Relaxed structures from a DFT study of Cl on O's site in amorphous In-Zn oxide (In:Zn = 1:5)

They can include metastable forms and reference structures, such as a clean host or a free molecule. Learned potentials proposed many of the starting structures, and made any amorphous part.

A periodic cell (ClIn12O77Zn60, charge +1), relaxed in r2SCAN:
150
Lattice="12.2385 0 0 0 12.2385 0 0 0 12.2385" pbc="T T T"
Zn 7.603 3.391 0.02
Zn 6.156 6.483 0.024
O 9.324 10.1 0.061
O 2.105 1.691 0.237
O 11.321 3.071 0.172
Zn 10.185 4.836 0.335
Zn 0.822 6.584 0.435
O 11.997 8.722 0.358
Zn 1.165 0.055 0.67
Zn 6.382 0.213 0.687
Zn 4.177 2.022 0.661
Zn 0.904 3.142 0.707
O 1.899 4.864 0.718
In 10.125 1.508 0.93
O 6.486 2.106 0.868
O 11.464 12.064 1.163
O 8.92 3.74 1.435
Zn 3.788 10.636 1.449
O 4.52 0.216 1.493
O 11.42 5.947 1.532
Zn 1.034 9.298 1.72
O 6.838 10.73 1.705
Zn 10.869 7.869 1.782
In 4.022 7.226 1.929
O 1.916 7.516 1.905
Zn 8.73 10.141 1.901
O 6.03 6.314 2.03
O 8.954 8.136 1.969
O 1.955 10.982 2.063
O 4.313 3.15 2.344
Zn 2.674 4.145 2.445
Zn 7.438 2.194 2.547
O 0.951 3.251 2.735
Zn 5.586 4.53 2.676
O 9.11 1.225 2.767
O 4.374 9.106 2.776
Zn 11.835 4.637 2.926
Zn 7.566 7.191 2.91
O 11.71 9.308 2.993
Zn 11.183 11.269 2.957
Zn 8.871 4.602 3.06
Zn 4.548 1.309 3.163
O 3.585 5.681 3.481
Zn 1.746 6.554 3.62
In 6.066 10.354 3.609
O 9.338 10.702 3.683
O 6.394 0.951 3.816
O 7.044 3.832 3.799
Zn 2.634 11.557 3.805
Zn 0.938 1.772 3.982
O 2.869 1.158 4.13
O 10.406 3.951 4.128
O 11.616 0.601 4.17
Zn 10.244 2.072 4.186
O 8.676 6.146 4.203
O 7.066 8.592 4.182
Zn 8.24 0.036 4.357
O 0.252 5.724 4.507
Zn 0.145 8.544 4.582
Zn 3.571 9.084 4.659
O 4.322 10.925 4.692
O 1.98 8.015 4.903
Zn 6.293 2.346 5.109
Zn 10.55 5.916 5.115
In 9.105 9.124 5.09
Zn 4.376 5.109 5.297
Cl 0.947 10.72 5.282
O 7.078 11.08 5.493
O 10.842 7.9 5.567
O 9.358 1.051 5.676
O 1.163 2.557 5.744
O 4.677 3.226 5.665
In 7.746 4.883 5.697
Zn 3.053 2.293 5.783
Zn 0.963 4.494 5.83
Zn 6.251 7.878 5.835
O 5.999 5.956 6.151
In 11.025 12.122 6.152
O 4.325 8.244 6.31
Zn 5.3 11.666 6.25
O 2.786 5.196 6.447
O 7.43 3.002 6.58
Zn 2.593 7.121 6.558
O 7.918 8.439 6.74
O 9.903 10.449 6.75
O 9.49 5.445 6.759
Zn 11.825 7.974 7.276
O 5.211 1.006 7.352
Zn 8.637 1.629 7.383
O 3.094 11.037 7.398
O 0.069 4.187 7.52
In 7.846 10.543 7.505
O 0.087 0.311 7.71
Zn 0.607 2.261 7.743
Zn 5.821 2.849 7.703
Zn 8.971 7.106 7.746
Zn 1.253 10.946 7.69
O 1.232 7.124 7.912
Zn 3.398 0.551 8.032
Zn 10.374 4.246 7.981
O 2.644 2.298 8.105
Zn 3.255 4.206 8.067
In 4.205 9.37 8.102
O 5.801 10.684 8.08
Zn 5.809 6.176 8.229
O 0.159 9.584 8.332
O 8.04 0.143 8.619
O 9.901 2.477 8.594
O 5.098 4.44 8.568
O 10.502 7.738 8.717
Zn 10.445 9.753 8.786
O 7.612 6.466 8.975
In 0.743 5.438 9.104
O 5.215 7.824 9.197
In 5.913 0.231 9.378
O 8.398 9.648 9.38
O 6.559 2.241 9.589
Zn 1.126 8.445 9.593
Zn 7.1 8.262 9.72
O 2.871 9.225 9.729
Zn 12.141 0.149 9.829
O 2.384 4.465 9.834
O 11.061 4.977 9.757
O 0.39 2.024 9.863
O 3.765 0.354 10.01
Zn 8.483 2.117 9.972
O 10.737 11.138 10.146
In 2.463 2.183 10.372
Zn 11.018 3.093 10.398
Zn 5.574 3.728 10.354
Zn 8.325 5.402 10.365
Zn 10.9 6.88 10.428
O 0.647 6.928 10.711
In 8.696 11.358 10.678
Zn 2.937 10.953 10.775
Zn 4.048 8.142 10.858
O 9.05 3.739 10.955
O 1.082 11.372 11.163
O 6.591 11.529 11.181
O 4.067 3.192 11.385
O 6.654 4.901 11.424
O 8.972 1.004 11.544
Zn 3.212 4.998 11.541
O 9.456 6.514 11.622
O 6.872 8.198 11.711
Zn 11.38 10.431 11.919
O 4.165 9.821 11.996
O 4.137 6.668 12.091
Zn 8.799 8.209 12.204
Zn 6.112 9.898 12.189

A periodic cell (ClIn12O77Zn60, charge +1), relaxed in HSE06:
150
Lattice="12.2385 0 0 0 12.2385 0 0 0 12.2385" pbc="T T T"
Zn 7.605 3.403 0.023
Zn 6.138 6.476 0.025
O 9.299 10.102 0.061
O 2.094 1.692 0.221
O 11.312 3.055 0.179
Zn 10.178 4.834 0.342
Zn 0.819 6.577 0.443
O 11.986 8.727 0.359
Zn 1.172 0.039 0.652
Zn 6.366 0.211 0.684
Zn 4.154 2.022 0.653
Zn 0.896 3.138 0.716
O 1.897 4.857 0.719
In 10.133 1.487 0.907
O 6.502 2.098 0.867
O 11.467 12.059 1.161
O 8.901 3.771 1.436
Zn 3.799 10.622 1.448
O 4.513 0.217 1.489
O 11.42 5.942 1.538
Zn 1.029 9.29 1.721
O 6.816 10.721 1.721
Zn 10.866 7.868 1.778
In 4.014 7.214 1.932
O 1.919 7.512 1.911
Zn 8.707 10.125 1.906
O 6.02 6.316 2.029
O 8.947 8.127 1.961
O 1.967 10.973 2.053
O 4.32 3.15 2.329
Zn 2.682 4.143 2.441
Zn 7.457 2.193 2.54
O 9.136 1.232 2.739
O 0.957 3.252 2.739
Zn 5.599 4.524 2.664
O 4.373 9.081 2.782
Zn 11.842 4.637 2.941
Zn 7.566 7.189 2.921
O 11.71 9.312 2.991
Zn 11.182 11.275 2.963
Zn 8.88 4.583 3.083
Zn 4.566 1.312 3.151
O 3.58 5.681 3.481
Zn 1.752 6.563 3.636
In 6.059 10.322 3.614
O 9.332 10.697 3.684
O 6.414 0.969 3.821
O 7.048 3.84 3.801
Zn 2.64 11.562 3.793
Zn 0.952 1.781 3.996
O 2.884 1.156 4.127
O 10.414 3.943 4.133
O 11.627 0.6 4.186
Zn 10.244 2.062 4.179
O 8.669 6.139 4.211
O 7.074 8.59 4.192
Zn 8.233 0.033 4.359
O 0.248 5.732 4.516
Zn 0.129 8.557 4.586
Zn 3.568 9.076 4.668
O 4.327 10.916 4.675
O 1.965 8.025 4.916
Zn 6.3 2.376 5.101
Zn 10.54 5.93 5.116
In 9.097 9.15 5.109
Zn 4.377 5.116 5.315
Cl 0.951 10.728 5.268
O 7.074 11.064 5.487
O 10.826 7.921 5.572
O 9.359 1.045 5.67
O 1.182 2.569 5.749
O 4.679 3.234 5.661
In 7.747 4.895 5.703
Zn 3.066 2.287 5.777
Zn 0.968 4.503 5.845
Zn 6.255 7.884 5.849
O 6.011 5.962 6.155
Zn 5.303 11.66 6.243
In 11.021 12.129 6.151
O 4.321 8.251 6.322
O 2.79 5.207 6.459
O 7.434 3.021 6.577
Zn 2.577 7.127 6.566
O 7.921 8.458 6.747
O 9.892 10.471 6.745
O 9.485 5.449 6.76
O 5.214 1.003 7.342
Zn 11.81 7.974 7.29
Zn 8.638 1.638 7.372
O 3.093 11.032 7.404
O 0.077 4.188 7.532
In 7.84 10.554 7.509
O 0.082 0.306 7.696
Zn 0.622 2.26 7.747
Zn 5.83 2.845 7.702
Zn 8.967 7.11 7.748
Zn 1.247 10.939 7.662
O 1.214 7.113 7.916
Zn 10.384 4.248 7.98
Zn 3.42 0.541 8.051
O 2.65 2.287 8.116
Zn 3.254 4.197 8.075
In 4.21 9.378 8.103
O 5.8 10.689 8.081
Zn 5.815 6.167 8.242
O 0.158 9.584 8.326
O 8.034 0.145 8.607
O 9.893 2.483 8.585
O 5.097 4.433 8.566
O 10.491 7.751 8.726
Zn 10.444 9.764 8.785
O 7.616 6.466 8.978
In 0.74 5.438 9.112
O 5.214 7.831 9.187
In 5.925 0.231 9.374
O 8.387 9.664 9.373
O 6.561 2.231 9.582
Zn 1.135 8.442 9.582
Zn 7.1 8.262 9.711
O 2.881 9.218 9.719
Zn 12.143 0.139 9.826
O 2.37 4.466 9.83
O 11.068 4.979 9.756
O 0.394 2.018 9.864
O 3.785 0.356 10.015
Zn 8.488 2.116 9.969
O 10.731 11.134 10.154
Zn 5.572 3.713 10.349
In 2.459 2.179 10.366
Zn 11.018 3.096 10.399
Zn 8.321 5.41 10.386
Zn 10.907 6.88 10.427
O 0.65 6.927 10.711
In 8.695 11.354 10.676
Zn 2.947 10.948 10.762
Zn 4.063 8.146 10.857
O 9.049 3.736 10.951
O 1.096 11.374 11.145
O 6.6 11.535 11.176
O 4.055 3.186 11.369
O 6.643 4.898 11.418
O 8.996 0.992 11.526
Zn 3.198 4.991 11.54
O 9.464 6.52 11.621
O 6.86 8.191 11.7
Zn 11.354 10.432 11.933
O 4.176 9.825 11.99
O 4.125 6.671 12.099
Zn 8.778 8.204 12.206
Zn 6.122 9.901 12.181

A periodic cell (In12O78Zn60), relaxed in r2SCAN:
150
Lattice="12.2385 0 0 0 12.2385 0 0 0 12.2385" pbc="T T T"
Zn 7.612 3.373 0.018
Zn 6.148 6.47 0.045
O 11.331 3.073 0.141
O 9.331 10.082 0.059
O 2.088 1.681 0.245
Zn 10.208 4.837 0.319
Zn 0.807 6.629 0.437
O 11.992 8.705 0.392
Zn 1.154 0.042 0.704
Zn 6.347 0.207 0.667
Zn 4.137 2.027 0.714
Zn 0.911 3.16 0.698
O 1.894 4.891 0.71
In 10.11 1.525 0.914
O 6.473 2.106 0.871
O 11.435 12.069 1.11
O 8.952 3.727 1.408
O 4.498 0.199 1.477
O 11.417 5.955 1.547
Zn 3.713 10.635 1.569
O 6.828 10.729 1.712
Zn 10.874 7.878 1.848
Zn 1.02 9.32 1.752
O 1.902 7.54 1.927
Zn 8.715 10.134 1.895
In 4.004 7.203 1.967
O 8.946 8.121 1.974
O 6.017 6.258 2.054
O 1.894 11.004 2.191
O 4.263 3.107 2.416
Zn 2.668 4.21 2.465
Zn 7.401 2.118 2.558
O 0.959 3.281 2.713
Zn 5.593 4.451 2.663
O 9.102 1.213 2.763
O 4.385 9.079 2.796
Zn 11.83 4.643 2.943
Zn 7.561 7.164 2.919
Zn 11.183 11.272 2.899
O 11.703 9.341 3.02
Zn 8.881 4.542 3.06
Zn 4.448 1.137 3.214
O 3.511 5.723 3.528
In 6.056 10.36 3.625
Zn 1.646 6.695 3.676
O 9.332 10.697 3.674
O 6.36 0.901 3.817
O 7.055 3.781 3.793
Zn 0.972 1.81 3.943
O 11.681 0.605 4.046
O 10.411 3.915 4.127
O 2.812 1.035 4.215
Zn 10.279 2.033 4.178
O 8.684 6.107 4.192
O 7.074 8.586 4.176
Zn 2.172 11.462 4.175
Zn 8.261 0.018 4.393
O 0.25 5.705 4.53
Zn 3.572 9.132 4.676
O 4.291 10.95 4.663
Zn 0.183 8.997 4.757
O 1.944 8.142 4.963
Zn 6.265 2.308 5.102
Zn 10.566 5.976 5.098
In 9.119 9.117 5.085
Zn 4.372 5.09 5.287
O 0.742 10.781 5.356
O 10.885 7.946 5.527
O 7.07 11.076 5.513
O 9.487 0.957 5.665
O 1.159 2.567 5.726
O 4.669 3.206 5.675
In 7.773 4.833 5.694
Zn 3.048 2.249 5.806
Zn 0.978 4.493 5.846
Zn 6.264 7.847 5.822
In 11.214 11.975 5.999
O 6.023 5.917 6.144
O 4.347 8.221 6.303
Zn 5.242 11.621 6.26
O 2.801 5.198 6.462
Zn 2.6 7.124 6.537
O 7.465 2.93 6.557
O 9.51 5.45 6.748
O 7.923 8.423 6.732
O 9.917 10.434 6.736
Zn 11.848 7.943 7.24
Zn 8.745 1.561 7.341
Zn 1.274 10.831 7.289
O 3.153 10.994 7.288
O 5.196 0.971 7.367
O 0.091 4.166 7.54
In 7.858 10.534 7.499
O 0.158 0.264 7.658
Zn 0.603 2.219 7.72
Zn 5.86 2.801 7.707
Zn 8.978 7.108 7.748
O 1.25 7.1 7.907
Zn 3.36 0.489 8.036
Zn 10.397 4.253 7.977
O 2.653 2.268 8.086
Zn 3.277 4.172 8.06
In 4.218 9.336 8.105
O 5.815 10.649 8.104
Zn 5.821 6.15 8.227
O 0.212 9.584 8.242
O 8.055 0.135 8.619
O 9.911 2.485 8.588
O 5.124 4.404 8.563
O 10.527 7.739 8.695
Zn 10.489 9.765 8.707
O 7.621 6.459 8.977
In 0.762 5.43 9.116
O 5.211 7.789 9.216
In 5.91 0.201 9.373
O 8.399 9.626 9.371
Zn 1.143 8.464 9.537
O 6.546 2.213 9.601
Zn 12.213 0.049 9.726
Zn 7.092 8.256 9.733
O 2.896 9.224 9.738
O 0.4 1.967 9.843
O 2.402 4.443 9.831
O 11.08 4.965 9.771
Zn 8.479 2.093 9.944
O 3.744 0.318 10.001
O 10.755 11.096 10.115
In 2.459 2.155 10.372
Zn 11.031 3.053 10.37
Zn 5.568 3.703 10.366
Zn 8.319 5.386 10.367
Zn 10.909 6.883 10.411
O 0.657 6.956 10.694
In 8.71 11.329 10.667
Zn 2.934 10.932 10.822
O 9.038 3.717 10.933
Zn 4.045 8.146 10.894
O 1.078 11.338 11.197
O 6.586 11.5 11.181
O 4.059 3.17 11.405
O 6.646 4.89 11.433
O 8.965 0.985 11.528
Zn 3.215 4.988 11.544
O 9.463 6.507 11.606
O 6.859 8.192 11.732
Zn 11.398 10.417 11.903
O 4.134 6.662 12.116
O 4.121 9.817 12.078
Zn 8.802 8.194 12.21
Zn 6.071 9.888 12.229

A periodic cell (In12O78Zn60), relaxed in HSE06:
150
Lattice="12.2385 0 0 0 12.2385 0 0 0 12.2385" pbc="T T T"
Zn 7.619 3.382 0.021
Zn 6.132 6.462 0.046
O 11.323 3.059 0.146
O 9.307 10.085 0.059
O 2.078 1.683 0.229
Zn 10.204 4.839 0.326
Zn 0.805 6.62 0.444
O 11.979 8.711 0.388
Zn 1.155 0.032 0.685
Zn 6.332 0.206 0.664
Zn 4.114 2.027 0.707
Zn 0.902 3.157 0.706
O 1.893 4.883 0.71
In 10.114 1.51 0.89
O 6.491 2.099 0.871
O 11.436 12.068 1.107
O 8.941 3.755 1.405
O 4.492 0.202 1.474
O 11.419 5.951 1.553
Zn 3.722 10.627 1.573
Zn 1.014 9.308 1.749
O 6.807 10.721 1.73
Zn 10.87 7.878 1.841
O 1.905 7.534 1.929
Zn 8.694 10.118 1.901
In 3.997 7.192 1.967
O 8.939 8.113 1.966
O 6.009 6.26 2.053
O 1.899 10.993 2.179
O 4.27 3.107 2.4
Zn 2.676 4.206 2.461
Zn 7.414 2.111 2.555
Zn 5.608 4.443 2.646
O 9.125 1.22 2.732
O 0.967 3.282 2.716
O 4.386 9.054 2.8
Zn 7.562 7.162 2.931
Zn 11.183 11.28 2.902
Zn 11.837 4.642 2.957
O 11.701 9.346 3.014
Zn 8.89 4.519 3.079
Zn 4.46 1.139 3.207
O 3.51 5.723 3.525
In 6.051 10.329 3.632
Zn 1.654 6.699 3.688
O 9.326 10.692 3.675
O 6.376 0.915 3.829
O 7.059 3.786 3.791
Zn 0.982 1.823 3.958
O 11.693 0.606 4.058
O 10.42 3.903 4.128
O 2.822 1.03 4.217
Zn 10.278 2.02 4.167
O 8.679 6.097 4.197
O 7.081 8.583 4.187
Zn 2.163 11.467 4.156
Zn 8.254 0.01 4.399
O 0.244 5.712 4.538
Zn 0.174 9.006 4.75
Zn 3.58 9.113 4.684
O 4.298 10.932 4.653
O 1.936 8.148 4.97
Zn 6.271 2.338 5.094
Zn 10.557 5.995 5.099
In 9.114 9.143 5.105
Zn 4.373 5.098 5.305
O 0.734 10.788 5.349
O 10.872 7.968 5.531
O 7.066 11.059 5.511
O 9.488 0.95 5.657
O 1.175 2.582 5.73
O 4.667 3.213 5.666
In 7.776 4.845 5.699
Zn 3.058 2.243 5.804
Zn 6.272 7.85 5.836
Zn 0.981 4.504 5.86
In 11.214 11.981 6
O 6.037 5.922 6.147
O 4.347 8.223 6.32
Zn 5.244 11.615 6.254
O 2.806 5.21 6.473
Zn 2.585 7.131 6.546
O 7.468 2.951 6.552
O 9.505 5.455 6.749
O 7.928 8.441 6.737
O 9.909 10.457 6.734
Zn 8.748 1.569 7.329
Zn 11.834 7.946 7.254
Zn 1.271 10.831 7.274
O 3.151 10.988 7.299
O 5.2 0.968 7.36
In 7.853 10.544 7.505
O 0.152 0.264 7.647
O 0.1 4.169 7.551
Zn 0.618 2.22 7.724
Zn 5.87 2.796 7.708
Zn 8.975 7.112 7.753
O 1.232 7.091 7.911
Zn 10.407 4.255 7.974
Zn 3.383 0.48 8.054
O 2.661 2.258 8.093
Zn 3.276 4.166 8.067
In 4.225 9.344 8.109
O 5.813 10.654 8.108
Zn 5.827 6.141 8.242
O 0.213 9.585 8.238
O 8.048 0.136 8.607
O 9.905 2.49 8.578
O 5.124 4.397 8.562
O 10.516 7.755 8.703
Zn 10.49 9.778 8.704
O 7.624 6.461 8.981
In 0.76 5.432 9.123
O 5.21 7.795 9.208
In 5.922 0.201 9.37
O 8.386 9.642 9.367
Zn 1.151 8.461 9.529
O 6.548 2.201 9.597
Zn 12.211 0.045 9.723
Zn 7.091 8.257 9.727
O 2.906 9.218 9.73
O 0.407 1.964 9.844
O 2.39 4.445 9.826
O 11.087 4.968 9.768
Zn 8.485 2.09 9.939
O 3.76 0.32 10.008
O 10.748 11.096 10.121
In 2.457 2.15 10.366
Zn 11.032 3.059 10.369
Zn 5.567 3.688 10.363
Zn 8.317 5.393 10.388
Zn 10.915 6.886 10.407
O 0.66 6.954 10.694
In 8.708 11.325 10.668
Zn 2.94 10.927 10.811
O 9.036 3.712 10.925
Zn 4.057 8.15 10.895
O 1.087 11.339 11.183
O 6.592 11.505 11.177
O 4.048 3.164 11.389
O 6.637 4.885 11.429
O 8.985 0.974 11.51
Zn 3.201 4.982 11.541
O 9.471 6.513 11.603
O 6.846 8.186 11.723
Zn 11.376 10.421 11.911
O 4.123 6.662 12.123
O 4.128 9.82 12.076
Zn 8.782 8.19 12.211
Zn 6.078 9.891 12.226

A periodic cell (ClIn12O77Zn60, charge -1), relaxed in r2SCAN:
150
Lattice="12.2385 0 0 0 12.2385 0 0 0 12.2385" pbc="T T T"
Zn 7.634 3.419 0.005
Zn 6.173 6.49 0.024
O 9.501 10.082 0.013
O 11.36 3.161 0.109
O 2.089 1.666 0.205
Zn 10.263 4.926 0.276
Zn 0.845 6.651 0.521
O 12.17 8.553 0.544
Zn 6.411 0.243 0.647
Zn 4.146 2.057 0.649
Zn 1.071 0.068 0.66
Zn 0.927 3.142 0.721
O 1.909 4.852 0.823
O 6.505 2.137 0.853
In 10.115 1.658 0.964
O 11.499 0.124 1.359
O 8.998 3.769 1.371
Zn 3.822 10.66 1.408
O 4.552 0.249 1.475
O 11.406 5.958 1.599
O 6.886 10.752 1.658
Zn 8.802 10.187 1.825
Zn 10.907 7.896 1.904
Zn 1.1 9.325 1.858
O 6.062 6.322 2.04
In 4.061 7.239 1.975
O 1.989 7.534 2.037
O 8.986 8.168 1.952
O 2.005 11.026 2.01
O 4.322 3.163 2.347
Zn 2.675 4.147 2.491
Zn 7.382 2.176 2.558
Zn 5.564 4.564 2.693
O 9.078 1.305 2.817
O 0.947 3.216 2.757
O 4.397 9.152 2.785
Zn 11.864 4.629 2.945
Zn 7.599 7.215 2.889
Zn 8.886 4.581 3.021
O 11.721 9.42 3.048
Zn 11.176 11.356 2.984
Zn 4.546 1.348 3.146
O 3.628 5.674 3.529
In 6.095 10.398 3.575
O 9.304 10.749 3.629
Zn 1.761 6.566 3.707
Zn 2.73 11.619 3.721
O 6.361 0.933 3.83
O 7.022 3.801 3.782
Zn 0.92 1.754 4.011
O 2.888 1.214 4.137
O 10.4 3.97 4.123
O 7.057 8.614 4.14
O 8.629 6.11 4.162
O 11.578 0.637 4.275
Zn 10.239 2.1 4.25
Zn 8.27 0.07 4.369
O 0.268 5.699 4.538
Zn 0.135 8.685 4.68
Zn 3.55 9.138 4.681
O 4.36 10.953 4.702
O 1.96 8.063 4.952
In 9.079 9.168 5.049
Zn 6.224 2.329 5.118
Zn 10.532 5.959 5.09
Cl 1.092 10.878 5.139
Zn 4.351 5.121 5.337
O 10.764 7.918 5.413
O 7.106 11.099 5.485
In 7.707 4.828 5.645
O 9.352 1.067 5.727
O 4.639 3.234 5.707
O 1.127 2.557 5.766
Zn 6.2 7.892 5.78
Zn 3.032 2.231 5.859
Zn 0.942 4.488 5.873
O 5.999 5.959 6.138
Zn 5.358 11.684 6.238
In 11.023 12.125 6.229
O 4.31 8.247 6.308
O 2.758 5.244 6.481
O 7.365 2.969 6.586
Zn 2.534 7.171 6.616
O 9.451 5.345 6.687
O 7.825 8.484 6.694
O 9.854 10.456 6.703
Zn 11.934 8.318 7.286
O 5.113 0.968 7.37
Zn 8.615 1.656 7.406
Zn 8.838 7.048 7.523
In 7.846 10.541 7.526
O 2.864 10.874 7.509
O 0.095 4.191 7.586
Zn 0.981 10.476 7.589
O 0.191 0.18 7.708
Zn 0.617 2.221 7.748
Zn 5.767 2.813 7.726
Zn 3.26 0.388 8.01
O 2.663 2.211 8.022
Zn 3.246 4.15 8.024
Zn 10.412 4.298 7.988
O 1.225 7.225 8.022
In 4.167 9.349 8.122
O 5.768 10.674 8.068
Zn 5.78 6.174 8.212
O 10.433 7.645 8.274
O 7.992 0.163 8.618
O 9.902 2.515 8.592
O 5.079 4.436 8.568
Zn 10.418 9.613 8.843
O 7.602 6.464 8.921
In 0.803 5.481 9.158
O 5.189 7.805 9.214
In 5.87 0.222 9.374
O 8.391 9.627 9.398
O 6.51 2.239 9.613
Zn 7.085 8.239 9.711
Zn 12.156 0.137 9.778
O 0.389 2.01 9.828
O 2.365 4.297 9.76
O 11.111 5.095 9.798
Zn 1.206 8.298 9.848
O 2.859 9.222 9.777
O 10.675 11.233 9.925
O 3.719 0.325 10.005
Zn 8.457 2.104 9.978
Zn 10.714 7.023 10.144
O 11.647 8.708 10.186
Zn 8.306 5.399 10.32
In 2.475 2.179 10.358
Zn 11.027 3.122 10.361
Zn 5.518 3.753 10.382
In 8.753 11.376 10.693
Zn 2.879 10.94 10.781
O 9.053 3.743 10.889
O 1.497 6.637 10.889
Zn 3.968 8.089 10.9
O 0.995 11.303 11.19
O 6.626 11.531 11.16
O 4.021 3.254 11.417
O 6.67 4.912 11.405
Zn 2.99 5.157 11.467
O 9.459 6.523 11.54
O 8.959 1.029 11.591
Zn 11.551 10.048 11.601
O 6.926 8.202 11.714
O 4.19 9.832 11.977
O 4.194 6.67 12.155
Zn 8.863 8.211 12.19
Zn 6.129 9.893 12.156

A periodic cell (ClIn12O77Zn60, charge -1), relaxed in HSE06:
150
Lattice="12.2385 0 0 0 12.2385 0 0 0 12.2385" pbc="T T T"
Zn 7.64 3.425 0.011
Zn 6.152 6.484 0.027
O 9.479 10.081 0.013
O 11.354 3.154 0.106
O 2.077 1.669 0.187
Zn 10.261 4.925 0.282
Zn 0.837 6.649 0.538
Zn 1.069 0.06 0.647
Zn 6.388 0.244 0.645
Zn 4.108 2.056 0.646
O 12.163 8.558 0.551
Zn 0.919 3.141 0.729
O 1.91 4.845 0.833
O 6.525 2.13 0.859
In 10.119 1.654 0.95
O 11.505 0.142 1.365
O 9 3.773 1.371
Zn 3.833 10.645 1.405
O 4.542 0.25 1.474
O 11.402 5.955 1.61
O 6.862 10.744 1.673
Zn 8.779 10.17 1.829
Zn 10.904 7.901 1.91
O 8.977 8.157 1.944
Zn 1.096 9.318 1.87
O 6.047 6.324 2.04
In 4.048 7.226 1.979
O 1.989 7.529 2.047
O 2.018 11.017 1.993
O 4.327 3.161 2.333
Zn 2.679 4.14 2.494
Zn 7.396 2.17 2.562
Zn 5.571 4.557 2.684
O 9.097 1.307 2.799
O 0.949 3.213 2.76
O 4.393 9.128 2.788
Zn 7.595 7.21 2.897
Zn 8.896 4.552 3.036
Zn 11.867 4.627 2.961
Zn 11.174 11.367 2.986
Zn 4.567 1.353 3.136
O 11.725 9.43 3.051
O 3.622 5.673 3.531
In 6.087 10.362 3.579
O 9.297 10.744 3.626
Zn 1.762 6.579 3.727
Zn 2.74 11.63 3.696
O 6.374 0.951 3.843
O 7.024 3.805 3.781
Zn 0.931 1.757 4.023
O 2.905 1.216 4.13
O 10.406 3.957 4.13
O 7.059 8.606 4.15
Zn 10.238 2.085 4.248
O 8.617 6.093 4.157
O 11.587 0.632 4.294
Zn 8.264 0.063 4.369
O 0.263 5.703 4.545
Zn 0.111 8.714 4.702
Zn 3.537 9.14 4.694
O 4.366 10.947 4.678
O 1.94 8.074 4.967
Zn 6.232 2.355 5.118
Zn 10.519 5.974 5.085
In 9.063 9.188 5.062
Cl 1.114 10.893 5.116
Zn 4.349 5.13 5.35
O 10.728 7.932 5.39
O 7.098 11.079 5.473
In 7.706 4.84 5.644
O 9.351 1.057 5.723
O 4.642 3.245 5.705
O 1.148 2.57 5.764
Zn 6.2 7.897 5.796
Zn 3.045 2.229 5.852
Zn 0.946 4.495 5.884
O 6.008 5.963 6.14
Zn 5.36 11.675 6.228
In 11.014 12.117 6.224
O 4.304 8.256 6.32
O 2.761 5.255 6.49
O 7.373 2.991 6.583
Zn 2.515 7.178 6.626
O 9.44 5.353 6.683
O 7.82 8.5 6.703
O 9.831 10.476 6.688
Zn 11.948 8.319 7.321
O 5.128 0.966 7.357
Zn 8.617 1.661 7.395
Zn 8.84 7.057 7.523
In 7.843 10.551 7.529
O 2.886 10.88 7.5
O 0.093 4.183 7.587
Zn 1 10.486 7.557
O 0.174 0.184 7.69
Zn 0.631 2.218 7.742
Zn 5.782 2.811 7.729
Zn 3.292 0.389 8.026
O 2.672 2.206 8.021
Zn 3.25 4.145 8.027
Zn 10.41 4.299 7.977
O 1.222 7.194 8.045
In 4.173 9.358 8.123
O 5.77 10.678 8.071
Zn 5.791 6.165 8.223
O 10.424 7.665 8.279
O 7.987 0.166 8.606
O 9.892 2.522 8.587
O 5.082 4.432 8.569
O 7.609 6.464 8.924
Zn 10.401 9.61 8.87
In 0.796 5.457 9.16
O 5.193 7.815 9.201
In 5.886 0.222 9.368
O 8.378 9.646 9.398
O 6.512 2.23 9.61
Zn 7.09 8.238 9.702
Zn 12.155 0.13 9.766
O 0.396 2.005 9.825
O 2.358 4.292 9.754
O 11.107 5.094 9.784
O 2.869 9.218 9.769
Zn 1.227 8.266 9.858
O 10.67 11.232 9.939
O 3.735 0.332 10.006
Zn 8.462 2.101 9.977
Zn 10.728 7.024 10.142
O 11.667 8.705 10.175
In 2.47 2.181 10.349
Zn 8.302 5.407 10.342
Zn 11.025 3.125 10.357
Zn 5.517 3.739 10.384
In 8.757 11.377 10.703
Zn 2.882 10.94 10.764
O 9.048 3.74 10.887
O 1.463 6.605 10.898
Zn 4.01 8.112 10.896
O 1.001 11.305 11.178
O 6.637 11.543 11.157
O 4.01 3.244 11.402
O 6.661 4.908 11.408
Zn 2.966 5.16 11.469
O 9.469 6.529 11.535
O 8.983 1.024 11.579
Zn 11.554 10.036 11.59
O 6.913 8.195 11.702
O 4.208 9.848 11.964
Zn 6.147 9.9 12.148
O 4.178 6.686 12.16
Zn 8.846 8.205 12.191
